Relaxed crystal structures

MnSO4 (Fdd2), relaxed in r2SCAN+U:
{"group": "Fdd2", "cell": {"a": 5.437, "b": 12.118, "c": 9.616}, "sites": [["Mn", "8a", 0, 0, 0], ["S", "8a", 0, 0, 0.3035], ["O", "16b", 0.113, 0.0823, 0.2061], ["O", "16b", 0.1874, -0.0541, 0.3888]]}

MnSO4 (I-42m), relaxed in r2SCAN+U:
{"group": "I-42m", "cell": {"a": 4.578, "c": 6.378}, "sites": [["Mn", "2a", 0, 0, 0], ["S", "2b", 0, 0, 0.5], ["O", "8i", 0.1864, 0.1864, 0.3656]]}
